Relaxed structures from a DFT study of one Fe atom on free-standing monolayer h-BN with a 21.8° tilt boundary of pentagons and heptagons, with N-N bonds

They can include metastable forms and reference structures, such as a clean host or a free molecule. Learned potentials proposed many of the starting structures, and made any amorphous part.

A slab (B48FeN48, net moment 2 μB), relaxed in r2SCAN+rVV10:
97
Lattice="13.253 0 0 0 19.338 0 0 0 14" pbc="T T F"
N 2.929 0.004 5.645
N 9.549 0.002 5.645
N 5.163 0.717 5.836
N 11.782 0.72 5.85
B 3.791 1.11 5.787
B 10.41 1.11 5.802
B 3.789 18.234 5.779
B 10.415 18.235 5.764
N 5.162 18.625 5.832
N 11.787 18.633 5.816
B 1.538 0.005 5.925
B 8.157 0.001 5.921
N 3.296 2.396 6.032
N 9.92 2.395 6.049
N 3.297 16.944 6.015
N 9.92 16.941 6.004
N 0.962 1.362 6.089
N 7.589 1.36 6.093
B 6.179 1.683 6.082
B 12.805 1.683 6.09
B 6.177 17.656 6.067
N 0.978 17.987 6.098
N 7.588 17.976 6.073
B 1.871 2.522 6.187
B 8.496 2.521 6.197
B 1.874 16.825 6.186
B 8.492 16.817 6.165
B 12.811 17.7 6.206
N 5.684 3.058 6.287
N 12.309 3.057 6.298
B 4.271 3.404 6.319
B 10.897 3.402 6.333
B 4.27 15.935 6.303
B 10.878 15.928 6.306
N 5.682 16.28 6.267
N 12.297 16.29 6.358
N 1.401 3.854 6.481
N 8.026 3.854 6.488
B 6.614 4.13 6.541
B 13.241 4.13 6.545
B 6.612 15.207 6.519
N 1.4 15.491 6.493
N 8.025 15.482 6.457
N 3.79 4.718 6.65
N 3.788 14.622 6.641
N 10.41 14.616 6.637
B 13.248 15.209 6.588
N 10.416 4.717 6.661
B 2.354 4.92 6.721
B 8.98 4.919 6.73
B 2.353 14.422 6.726
B 8.972 14.414 6.703
N 6.146 5.471 6.834
N 12.772 5.471 6.839
N 6.144 13.867 6.817
B 4.74 5.782 6.894
B 11.367 5.781 6.903
B 4.738 13.558 6.886
B 11.365 13.556 6.901
N 12.771 13.871 6.855
N 1.874 6.228 7.075
N 8.5 6.228 7.081
B 0.453 6.525 7.123
B 7.079 6.525 7.122
B 0.454 12.813 7.134
B 7.075 12.812 7.107
N 1.873 13.115 7.085
N 8.497 13.109 7.061
N 4.276 7.121 7.194
N 10.902 7.12 7.202
N 4.274 12.22 7.192
N 10.901 12.22 7.196
B 2.848 7.251 7.36
B 9.475 7.251 7.366
N 6.595 7.878 7.414
N 13.222 7.878 7.417
B 5.185 8.263 7.378
B 11.812 8.262 7.384
B 5.184 11.076 7.375
B 11.812 11.076 7.385
N 6.593 11.461 7.406
N 13.221 11.462 7.422
B 2.848 12.09 7.364
B 9.472 12.087 7.354
N 4.636 9.67 7.51
N 11.263 9.671 7.516
B 0.966 8.84 7.738
B 7.591 8.84 7.736
B 3.195 9.67 7.739
B 9.821 9.67 7.741
B 0.966 10.499 7.74
B 7.589 10.5 7.731
N 2.364 8.494 7.797
N 8.989 8.495 7.799
N 2.364 10.846 7.799
N 8.988 10.846 7.792
Fe 12.158 17.27 8.355

A slab (B48FeN48, net moment 2 μB), relaxed in r2SCAN+rVV10:
97
Lattice="13.253 0 0 0 19.338 0 0 0 14" pbc="T T F"
N 2.927 0.008 5.745
N 9.55 0.007 5.717
B 10.414 1.115 5.849
B 3.788 18.239 5.848
B 10.41 18.238 5.837
N 5.162 0.721 5.9
N 11.788 0.724 5.888
B 3.789 1.115 5.867
N 5.161 18.63 5.889
N 11.789 18.631 5.875
B 8.155 0.008 5.982
B 1.548 0.033 6.102
N 0.956 1.395 6.136
N 7.588 1.368 6.142
B 6.178 1.69 6.136
B 12.802 1.702 6.12
N 3.296 2.405 6.101
N 9.922 2.403 6.085
N 3.296 16.941 6.058
N 9.921 16.949 6.077
B 6.177 17.66 6.122
B 12.783 17.653 6.134
N 7.587 17.983 6.135
B 1.87 2.545 6.231
B 8.497 2.529 6.238
B 1.884 16.802 6.249
B 8.494 16.823 6.231
N 0.953 17.976 6.215
N 5.684 3.066 6.338
N 12.306 3.076 6.316
B 4.273 15.933 6.344
N 5.683 16.282 6.315
N 12.305 16.28 6.33
B 4.271 3.414 6.371
B 10.895 3.417 6.357
B 10.89 15.936 6.361
N 1.399 3.879 6.502
N 8.027 3.863 6.525
N 1.4 15.479 6.521
N 8.026 15.489 6.519
B 6.615 4.14 6.585
B 13.239 4.149 6.564
B 6.614 15.21 6.573
B 13.238 15.206 6.583
N 3.79 4.732 6.688
N 10.414 4.731 6.686
N 3.79 14.62 6.679
N 10.413 14.623 6.691
B 2.354 4.939 6.752
B 8.979 4.931 6.763
B 2.357 14.412 6.759
B 8.977 14.422 6.764
N 6.146 5.481 6.878
N 12.771 5.488 6.862
B 4.741 5.793 6.938
B 11.365 5.795 6.931
B 4.741 13.558 6.933
B 11.364 13.56 6.941
N 6.146 13.87 6.87
N 12.771 13.87 6.879
N 1.874 6.244 7.111
N 8.5 6.238 7.121
N 1.874 13.111 7.12
N 8.499 13.116 7.122
B 0.453 6.54 7.157
B 7.079 6.535 7.168
N 4.276 7.131 7.241
N 10.902 7.132 7.24
N 4.276 12.223 7.243
N 10.902 12.224 7.247
B 0.453 12.815 7.17
B 7.079 12.817 7.166
B 2.849 7.263 7.408
B 9.474 7.261 7.41
B 5.186 8.271 7.432
B 11.812 8.272 7.429
B 5.186 11.081 7.433
B 11.812 11.082 7.435
B 2.85 12.091 7.414
B 9.474 12.094 7.413
N 6.596 7.886 7.467
N 13.222 7.889 7.463
N 6.595 11.467 7.467
N 13.222 11.467 7.471
N 4.636 9.677 7.57
N 11.262 9.678 7.568
B 0.966 8.847 7.795
B 7.591 8.847 7.794
B 3.196 9.676 7.802
B 9.821 9.677 7.798
B 0.966 10.506 7.8
B 7.591 10.506 7.795
N 2.364 8.501 7.857
N 8.99 8.501 7.854
N 2.365 10.853 7.862
N 8.99 10.853 7.856
Fe 1.192 18.57 8.283

A slab (B48FeN48, net moment 2 μB), relaxed in r2SCAN+rVV10:
97
Lattice="13.253 0 0 0 19.338 0 0 0 14" pbc="T T F"
Fe 0.384 18.367 5.101
N 2.942 19.334 6.64
N 9.576 19.334 6.737
B 3.801 1.106 6.8
B 10.437 18.223 6.805
N 11.83 18.624 6.848
B 1.521 0.011 6.852
N 5.178 0.714 6.889
B 10.434 1.098 6.939
B 3.8 18.235 6.851
N 5.176 18.624 6.921
N 11.807 0.714 6.987
B 8.178 19.332 7.007
N 0.981 1.379 7.147
N 3.315 2.399 7.053
N 3.316 16.949 7.142
N 9.948 16.934 7.05
N 7.61 17.971 7.144
N 7.606 1.349 7.193
B 6.193 1.676 7.155
B 12.831 1.69 7.196
N 9.941 2.376 7.211
B 1.891 2.528 7.239
B 8.518 16.811 7.228
B 12.822 17.637 7.2
B 6.194 17.657 7.154
N 0.981 17.965 7.221
B 8.513 2.508 7.323
B 1.901 16.809 7.317
N 5.703 3.054 7.354
N 12.327 3.052 7.428
B 4.288 3.4 7.368
B 4.292 15.94 7.425
B 10.914 15.925 7.379
N 5.704 16.282 7.372
N 12.326 16.271 7.391
B 10.916 3.39 7.478
N 8.05 15.481 7.536
N 8.045 3.843 7.601
N 1.422 3.855 7.562
B 6.632 4.123 7.629
B 6.636 15.208 7.614
N 1.422 15.486 7.621
B 0.01 4.127 7.652
N 3.81 4.714 7.717
N 10.435 14.616 7.72
B 0.011 15.203 7.659
N 10.434 4.707 7.792
B 2.375 4.919 7.798
B 8.998 4.909 7.848
B 2.377 14.419 7.85
B 8.999 14.413 7.784
N 3.811 14.627 7.768
N 6.165 5.465 7.92
N 12.792 5.466 7.949
N 6.167 13.869 7.917
N 12.793 13.865 7.944
B 4.759 5.776 7.971
B 11.387 5.774 8.019
B 4.762 13.559 7.997
B 11.387 13.554 7.985
N 8.521 13.108 8.147
N 1.896 6.226 8.162
N 8.519 6.22 8.187
B 0.475 6.522 8.219
B 7.098 6.519 8.216
B 0.475 12.811 8.234
B 7.1 12.811 8.197
N 1.896 13.111 8.196
N 4.297 7.116 8.275
N 10.922 7.114 8.309
N 4.298 12.22 8.297
N 10.924 12.216 8.283
B 2.87 7.248 8.444
B 9.495 12.085 8.439
B 9.494 7.245 8.467
N 6.615 7.873 8.504
N 13.243 7.875 8.512
B 5.206 8.258 8.464
B 11.833 8.258 8.483
B 5.206 11.074 8.468
B 11.833 11.073 8.477
N 6.616 11.46 8.493
N 13.243 11.459 8.522
B 2.871 12.086 8.47
N 4.658 9.667 8.6
N 11.284 9.667 8.61
B 0.988 8.836 8.831
B 7.61 8.837 8.823
B 3.218 9.665 8.832
B 9.841 9.667 8.83
B 0.988 10.495 8.838
B 7.611 10.497 8.815
N 2.386 8.49 8.886
N 9.009 8.492 8.891
N 2.387 10.842 8.899
N 9.009 10.844 8.878

A slab (B48FeN48, net moment 2 μB), relaxed in r2SCAN+rVV10:
97
Lattice="13.253 0 0 0 19.338 0 0 0 14" pbc="T T F"
Fe 0.021 0.017 5.127
N 2.936 -0.001 6.618
N 9.557 0 6.713
B 1.512 -0.001 6.793
B 3.788 1.103 6.805
B 10.413 1.11 6.841
B 3.788 18.234 6.806
B 10.413 18.228 6.849
N 5.164 0.714 6.895
N 11.8 0.722 6.882
N 5.164 18.624 6.895
N 11.799 18.616 6.89
B 8.159 0 6.991
B 6.178 1.679 7.141
N 3.299 2.396 7.065
N 9.928 2.392 7.104
N 3.299 16.942 7.066
N 9.928 16.947 7.115
B 6.178 17.659 7.144
N 0.964 1.374 7.151
N 7.593 1.358 7.155
B 12.819 1.703 7.173
B 1.879 2.527 7.244
B 1.879 16.811 7.245
B 12.819 17.635 7.176
N 0.964 17.963 7.151
N 7.592 17.98 7.158
B 8.498 2.518 7.257
N 5.687 3.055 7.344
N 5.687 16.282 7.347
B 8.498 16.82 7.263
N 12.311 3.06 7.388
B 4.272 3.399 7.371
B 10.899 3.402 7.406
B 4.273 15.938 7.373
B 10.899 15.936 7.415
N 12.312 16.279 7.394
N 8.031 3.85 7.552
N 1.406 3.853 7.561
B 6.617 4.127 7.603
B 13.249 4.132 7.63
B 6.617 15.211 7.608
B 13.249 15.206 7.634
N 1.406 15.484 7.564
N 8.031 15.489 7.559
N 3.794 4.713 7.718
N 10.419 4.713 7.737
N 3.794 14.625 7.72
N 10.419 14.625 7.745
B 2.36 4.919 7.797
B 8.982 4.917 7.798
B 2.36 14.419 7.8
B 8.982 14.422 7.805
N 6.15 5.468 7.899
N 12.777 5.469 7.923
N 6.15 13.87 7.903
N 12.777 13.869 7.928
B 4.744 5.777 7.962
B 11.371 5.779 7.982
B 4.744 13.56 7.965
B 11.371 13.559 7.988
N 8.504 6.225 8.148
N 1.879 6.226 8.155
B 0.459 6.525 8.203
B 7.083 6.523 8.187
B 0.459 12.813 8.207
B 7.083 12.815 8.192
N 1.88 13.112 8.158
N 8.504 13.113 8.154
N 4.281 7.117 8.264
N 10.907 7.117 8.277
N 4.281 12.221 8.267
N 10.907 12.221 8.281
B 2.854 7.25 8.434
B 9.478 7.249 8.434
B 5.19 8.261 8.446
B 5.19 11.077 8.448
B 2.854 12.088 8.437
B 9.478 12.089 8.439
N 6.599 7.876 8.479
N 13.227 7.877 8.496
B 11.817 8.261 8.46
B 11.817 11.076 8.463
N 6.599 11.462 8.482
N 13.227 11.461 8.499
N 4.642 9.669 8.58
N 11.267 9.669 8.591
B 0.972 8.839 8.814
B 7.595 8.839 8.801
B 3.202 9.669 8.811
B 9.825 9.669 8.812
B 0.972 10.498 8.815
B 7.595 10.498 8.802
N 2.37 8.493 8.871
N 8.993 8.493 8.865
N 2.37 10.845 8.873
N 8.993 10.844 8.868

A slab (B48FeN48), relaxed in r2SCAN+rVV10:
97
Lattice="13.253 0 0 0 19.338 0 0 0 14" pbc="T T F"
B 12.748 1.944 5.62
N 11.855 0.862 5.663
N 0.966 1.548 5.729
N 12.305 3.294 5.777
B 1.592 0.241 5.94
N 3.341 2.404 5.917
B 1.927 2.673 5.9
B 3.832 1.071 5.973
N 9.942 2.38 6.007
B 10.875 3.491 6.021
N 2.938 19.282 5.984
B 10.491 1.055 6.06
N 1.431 3.999 6.082
B 0.005 4.311 6.11
B 4.313 3.421 6.24
N 5.168 0.671 6.271
B 8.535 2.507 6.31
N 7.634 1.336 6.45
B 6.216 1.648 6.369
N 5.713 3.043 6.353
N 10.411 4.793 6.414
N 8.051 3.859 6.48
N 3.818 4.756 6.485
B 2.388 5.018 6.466
N 12.784 5.597 6.542
B 6.641 4.131 6.556
B 8.987 4.954 6.631
B 3.733 18.215 6.564
N 5.127 18.607 6.58
N 9.694 19.329 6.611
Fe 13.128 0.114 6.74
B 11.367 5.852 6.703
B 8.251 19.328 6.671
N 6.163 5.474 6.822
B 4.763 5.798 6.843
N 1.893 6.287 6.909
B 6.177 17.684 6.939
B 0.468 6.59 6.989
N 7.606 18.013 6.99
N 8.508 6.237 7.053
N 3.239 17.007 7.092
B 7.09 6.519 7.157
N 4.293 7.115 7.222
N 10.906 7.13 7.202
N 5.666 16.321 7.235
B 4.239 15.988 7.332
B 8.503 16.869 7.332
B 10.492 18.333 7.276
B 2.865 7.245 7.369
B 9.481 7.232 7.419
B 1.817 16.85 7.443
N 13.232 7.865 7.504
B 11.815 8.239 7.546
B 6.6 15.231 7.463
N 8.015 15.51 7.492
N 9.917 17.047 7.543
N 6.601 7.836 7.564
B 5.194 8.229 7.564
N 3.78 14.648 7.646
N 0.859 17.908 7.57
B 4.729 13.556 7.739
N 6.134 13.865 7.665
B 8.948 14.414 7.723
N 1.392 15.479 7.732
N 11.833 18.58 7.683
B 2.349 14.41 7.782
N 10.375 14.607 7.812
B 10.846 15.956 7.781
B 12.754 17.507 7.806
N 4.641 9.605 7.876
N 11.259 9.599 7.9
B 5.18 11.025 7.924
N 4.272 12.183 7.908
B 7.06 12.778 7.858
N 8.477 13.068 7.885
B 11.348 13.524 7.909
N 12.763 13.799 7.93
B 13.239 15.151 7.867
N 12.261 16.181 7.896
N 2.376 8.4 7.988
N 8.991 8.404 8.014
B 0.978 8.75 7.995
B 7.592 8.755 7.996
B 11.808 11.006 7.993
N 6.586 11.397 7.993
N 10.889 12.157 7.963
B 0.456 12.737 8.025
N 1.876 13.062 7.994
B 3.205 9.572 8.12
B 9.816 9.577 8.117
N 13.222 11.362 8.111
B 2.853 12.017 8.106
B 9.456 12.02 8.066
B 7.58 10.4 8.203
B 0.976 10.378 8.28
N 8.975 10.73 8.324
N 2.376 10.72 8.38

A slab (B48FeN48), relaxed in r2SCAN+rVV10:
97
Lattice="13.253 0 0 0 19.338 0 0 0 14" pbc="T T F"
Fe 12.278 0 4.947
N 11.796 1.258 6.08
N 11.796 18.08 6.08
N 9.631 0 6.57
B 10.441 1.206 6.579
B 10.441 18.131 6.579
N 2.911 0 6.808
B 1.481 0 6.922
B 12.787 1.885 6.899
B 12.787 17.453 6.899
B 8.247 0 7.036
N 5.164 0.714 7.032
B 3.784 1.105 6.965
N 0.92 1.402 7.047
N 0.92 17.936 7.047
B 3.784 18.233 6.965
N 5.164 18.624 7.032
N 3.296 2.394 7.211
N 9.942 2.368 7.243
N 3.296 16.943 7.21
N 9.942 16.97 7.243
N 7.629 1.337 7.274
B 6.204 1.658 7.288
B 1.862 2.529 7.316
B 1.862 16.808 7.316
B 6.204 17.68 7.288
N 7.629 18.001 7.274
B 8.524 2.491 7.45
N 5.701 3.032 7.527
N 12.316 3.112 7.524
B 4.282 3.386 7.544
B 4.282 15.952 7.543
N 12.316 16.226 7.524
N 5.701 16.305 7.527
B 8.524 16.847 7.45
B 10.896 3.397 7.585
B 10.896 15.941 7.584
N 1.41 3.854 7.699
N 1.41 15.484 7.699
N 8.045 3.812 7.811
B 0.003 4.144 7.836
B 6.631 4.097 7.827
B 0.003 15.193 7.836
B 6.631 15.24 7.827
N 8.045 15.525 7.81
N 3.804 4.7 7.896
N 3.804 14.638 7.896
N 10.421 4.686 8.009
B 2.368 4.908 7.976
B 2.368 14.43 7.976
N 10.421 14.652 8.009
B 8.987 4.886 8.07
N 6.161 5.443 8.118
N 6.161 13.895 8.118
B 8.987 14.452 8.07
N 12.785 5.461 8.196
B 4.756 5.762 8.156
B 4.756 13.576 8.156
N 12.785 13.877 8.196
B 11.375 5.756 8.256
B 11.375 13.582 8.256
N 1.89 6.212 8.364
N 8.509 6.201 8.406
B 0.469 6.518 8.444
B 7.089 6.503 8.412
N 4.292 7.106 8.447
N 4.292 12.231 8.447
B 0.469 12.82 8.444
B 7.089 12.835 8.412
N 1.89 13.126 8.364
N 8.509 13.137 8.406
N 10.913 7.101 8.537
N 10.913 12.237 8.537
B 2.866 7.241 8.623
B 5.199 8.254 8.625
B 5.199 11.084 8.625
B 2.866 12.097 8.623
B 9.482 7.234 8.672
N 6.606 7.865 8.67
N 13.236 7.872 8.726
B 11.823 8.253 8.699
N 4.654 9.669 8.748
B 11.823 11.084 8.699
N 6.606 11.473 8.67
N 13.236 11.465 8.726
B 9.482 12.103 8.672
N 11.275 9.669 8.813
N 2.385 8.492 9.045
B 0.986 8.839 9.01
B 7.597 8.838 8.975
B 3.215 9.669 8.979
B 9.828 9.669 9.008
B 0.986 10.498 9.01
B 7.597 10.5 8.975
N 2.385 10.846 9.045
N 8.994 8.494 9.053
N 8.994 10.844 9.053

A slab (B48FeN48, net moment 2 μB), relaxed in r2SCAN+rVV10:
97
Lattice="13.253 0 0 0 19.338 0 0 0 14" pbc="T T F"
N 2.936 0.017 5.789
N 9.56 0.017 5.783
B 3.798 1.125 5.925
B 10.408 1.132 5.926
B 3.798 18.248 5.92
B 10.408 18.243 5.939
N 5.171 0.732 5.973
N 11.791 0.736 6.015
N 5.171 18.641 5.97
N 11.791 18.639 6.03
B 1.544 0.017 6.06
B 8.159 0.018 6.051
N 9.93 2.424 6.132
N 9.93 16.952 6.149
N 0.977 1.379 6.222
N 7.598 1.38 6.203
B 6.187 1.701 6.205
N 3.308 2.413 6.162
N 3.308 16.958 6.154
B 6.187 17.671 6.205
N 0.977 17.993 6.216
N 7.598 17.994 6.208
B 12.827 1.707 6.279
B 1.885 2.54 6.321
B 8.503 2.545 6.297
B 1.885 16.831 6.314
B 8.503 16.83 6.307
B 12.827 17.665 6.275
N 5.694 3.076 6.408
N 12.321 3.078 6.431
B 4.282 3.422 6.446
B 10.908 3.426 6.443
B 4.282 15.95 6.441
N 5.694 16.296 6.406
N 12.321 16.296 6.435
B 10.908 15.948 6.453
N 1.412 3.87 6.619
N 8.037 3.875 6.593
N 1.412 15.501 6.613
N 8.036 15.499 6.599
B 0.001 4.151 6.679
B 6.625 4.15 6.658
B 0.001 15.222 6.678
B 6.624 15.223 6.66
N 3.801 4.735 6.779
N 10.427 4.738 6.771
B 8.991 4.94 6.84
B 8.99 14.434 6.846
N 3.801 14.636 6.774
N 10.427 14.636 6.779
B 2.365 4.938 6.856
B 2.365 14.434 6.852
N 6.157 5.489 6.956
N 12.784 5.49 6.966
B 4.751 5.8 7.023
B 11.379 5.8 7.025
B 4.751 13.573 7.02
B 11.379 13.573 7.028
N 6.157 13.883 6.956
N 12.784 13.883 6.967
N 1.886 6.245 7.21
N 8.512 6.246 7.198
B 7.091 6.544 7.244
B 7.091 12.829 7.246
N 1.886 13.127 7.207
N 8.512 13.127 7.202
B 0.465 6.544 7.255
N 4.288 7.137 7.326
N 10.915 7.138 7.325
N 4.288 12.235 7.324
N 10.914 12.236 7.328
B 0.465 12.829 7.254
B 2.861 7.268 7.494
B 9.486 7.269 7.489
N 6.607 7.895 7.541
N 13.234 7.896 7.549
B 5.197 8.28 7.509
B 11.824 8.28 7.513
B 5.197 11.093 7.509
B 11.824 11.093 7.514
N 6.607 11.478 7.542
N 13.234 11.477 7.549
B 2.861 12.104 7.493
B 9.486 12.105 7.492
N 4.649 9.686 7.643
N 11.275 9.686 7.646
N 2.376 8.511 7.932
N 9.002 8.51 7.927
B 0.978 8.857 7.873
B 7.603 8.857 7.865
B 3.208 9.686 7.874
B 9.834 9.686 7.872
B 0.978 10.516 7.872
B 7.603 10.516 7.866
N 2.376 10.862 7.931
N 9.002 10.862 7.929
Fe 11.704 0.038 8.217

A slab (B48FeN48, net moment 2 μB), relaxed in r2SCAN+rVV10:
97
Lattice="13.253 0 0 0 19.338 0 0 0 14" pbc="T T F"
N 11.836 0.8 5.808
B 12.764 1.836 5.799
N 12.314 3.219 5.929
N 9.916 2.38 6.009
B 10.869 3.465 6.057
B 3.769 1.07 6.225
B 10.485 1.067 6.156
N 3.285 2.384 6.247
N 2.888 19.302 6.248
N 5.145 0.686 6.33
N 0.906 1.411 6.26
B 8.511 2.517 6.293
B 1.864 2.562 6.283
B 13.242 4.249 6.29
N 7.615 1.346 6.433
B 6.194 1.655 6.393
N 5.686 3.047 6.427
B 4.277 3.405 6.42
N 1.396 3.919 6.363
N 10.401 4.783 6.41
B 1.472 19.306 6.421
N 8.027 3.872 6.455
B 3.769 18.213 6.459
N 5.149 18.604 6.462
B 6.618 4.138 6.573
N 3.791 4.741 6.635
B 2.358 4.966 6.648
B 8.972 4.958 6.603
N 12.769 5.562 6.636
B 8.243 0.016 6.695
B 11.353 5.838 6.717
N 3.271 16.94 6.725
N 9.679 0.056 6.811
N 6.144 5.482 6.841
B 1.837 16.806 6.848
B 6.192 17.672 6.762
N 0.897 17.968 6.795
B 4.742 5.796 6.911
N 7.609 18.011 6.875
N 8.496 6.247 7.022
N 1.872 6.263 7.018
B 4.265 15.934 6.969
N 5.682 16.291 6.957
B 7.078 6.529 7.142
B 0.45 6.567 7.061
N 1.387 15.457 7.095
N 12.296 16.228 7.138
B 8.509 16.857 7.097
N 10.893 7.134 7.165
N 3.786 14.604 7.235
B 6.614 15.208 7.173
B 13.232 15.154 7.169
N 8.026 15.492 7.183
N 4.275 7.117 7.265
N 12.764 13.803 7.348
B 2.349 14.39 7.283
N 10.4 14.597 7.329
B 10.88 15.943 7.266
N 9.926 17.016 7.278
B 12.768 17.596 7.252
B 10.479 18.325 7.35
B 2.847 7.243 7.425
B 9.47 7.244 7.379
B 4.737 13.532 7.426
B 11.354 13.514 7.429
N 6.142 13.849 7.387
B 8.966 14.403 7.367
N 6.593 7.853 7.54
N 13.217 7.869 7.503
B 5.183 8.238 7.546
B 11.804 8.245 7.486
N 10.891 12.164 7.638
B 0.45 12.752 7.584
B 7.071 12.776 7.624
N 1.871 13.064 7.568
N 8.489 13.07 7.606
Fe 12.623 0.796 7.666
B 11.805 11.02 7.742
N 4.272 12.179 7.653
N 4.63 9.621 7.802
N 11.252 9.618 7.768
B 5.181 11.03 7.768
N 6.589 11.408 7.838
N 13.218 11.393 7.814
B 2.845 12.034 7.816
B 9.465 12.032 7.821
N 11.828 18.496 7.857
N 2.359 8.428 7.993
N 8.989 8.424 7.967
B 0.96 8.779 7.956
B 7.589 8.777 7.951
B 3.191 9.605 8.042
B 9.815 9.602 8.015
B 0.962 10.426 8.103
B 7.586 10.428 8.101
N 2.361 10.772 8.201
N 8.985 10.767 8.192

A slab (B48FeN48, net moment 2 μB), relaxed in r2SCAN+rVV10:
97
Lattice="13.253 0 0 0 19.338 0 0 0 14" pbc="T T F"
Fe 11.71 18.474 4.876
N 9.561 0.018 6.92
B 10.416 18.219 6.85
N 2.942 0.017 6.997
N 11.832 18.639 6.968
B 3.807 1.126 7.115
B 3.805 18.251 7.144
B 8.175 0.009 7.239
N 5.179 0.732 7.17
N 11.8 0.73 7.175
B 10.418 1.105 7.172
N 9.937 16.948 7.243
N 5.177 18.642 7.19
B 1.55 0.019 7.254
N 3.314 2.415 7.348
B 12.831 17.653 7.348
N 0.979 1.378 7.403
B 6.196 1.692 7.433
B 12.825 1.697 7.425
N 3.312 16.965 7.391
B 6.197 17.672 7.402
N 0.976 17.997 7.425
N 7.607 17.988 7.377
N 7.605 1.363 7.467
N 9.938 2.375 7.505
B 1.89 2.54 7.505
B 1.889 16.836 7.532
B 8.519 16.829 7.457
B 8.51 2.516 7.608
N 5.702 3.068 7.634
B 4.29 3.419 7.647
B 10.907 15.953 7.584
N 5.701 16.3 7.614
N 12.326 16.297 7.574
N 12.327 3.056 7.682
B 4.289 15.955 7.66
B 10.913 3.393 7.752
N 1.418 3.867 7.813
N 1.416 15.505 7.813
N 8.047 15.505 7.789
N 8.043 3.853 7.883
B 0.007 4.137 7.904
B 6.632 4.138 7.904
B 0.005 15.226 7.853
B 6.635 15.229 7.859
N 3.808 4.732 7.979
B 8.998 14.439 8.029
N 3.807 14.641 7.985
N 10.433 14.646 7.955
N 10.433 4.712 8.063
B 2.372 4.935 8.05
B 8.997 4.919 8.121
B 2.371 14.438 8.053
N 6.164 5.481 8.185
N 12.79 5.476 8.2
B 4.759 5.795 8.23
B 4.759 13.577 8.222
B 11.383 13.58 8.208
N 6.165 13.889 8.157
N 12.789 13.889 8.151
B 11.384 5.784 8.274
N 1.892 6.242 8.406
N 8.518 6.234 8.446
B 0.47 12.833 8.44
B 7.099 12.833 8.437
N 1.891 13.13 8.4
N 8.52 13.132 8.388
B 0.471 6.537 8.461
B 7.097 6.536 8.473
N 4.295 7.135 8.523
N 4.295 12.238 8.519
N 10.921 12.241 8.51
N 10.921 7.128 8.552
B 2.867 7.267 8.685
B 9.493 7.262 8.713
N 6.613 7.892 8.75
N 13.24 7.892 8.743
B 5.204 8.279 8.707
B 11.83 8.277 8.714
B 5.204 11.094 8.699
B 11.83 11.096 8.696
N 6.614 11.48 8.729
N 13.239 11.481 8.732
B 2.867 12.107 8.682
B 9.493 12.108 8.671
N 4.655 9.687 8.833
N 11.282 9.687 8.833
B 7.61 10.518 9.048
N 2.382 8.512 9.115
N 9.008 8.513 9.124
B 0.983 8.857 9.054
B 7.61 8.858 9.059
B 3.214 9.687 9.057
B 9.84 9.688 9.057
B 0.983 10.517 9.051
N 2.381 10.863 9.112
N 9.009 10.864 9.105
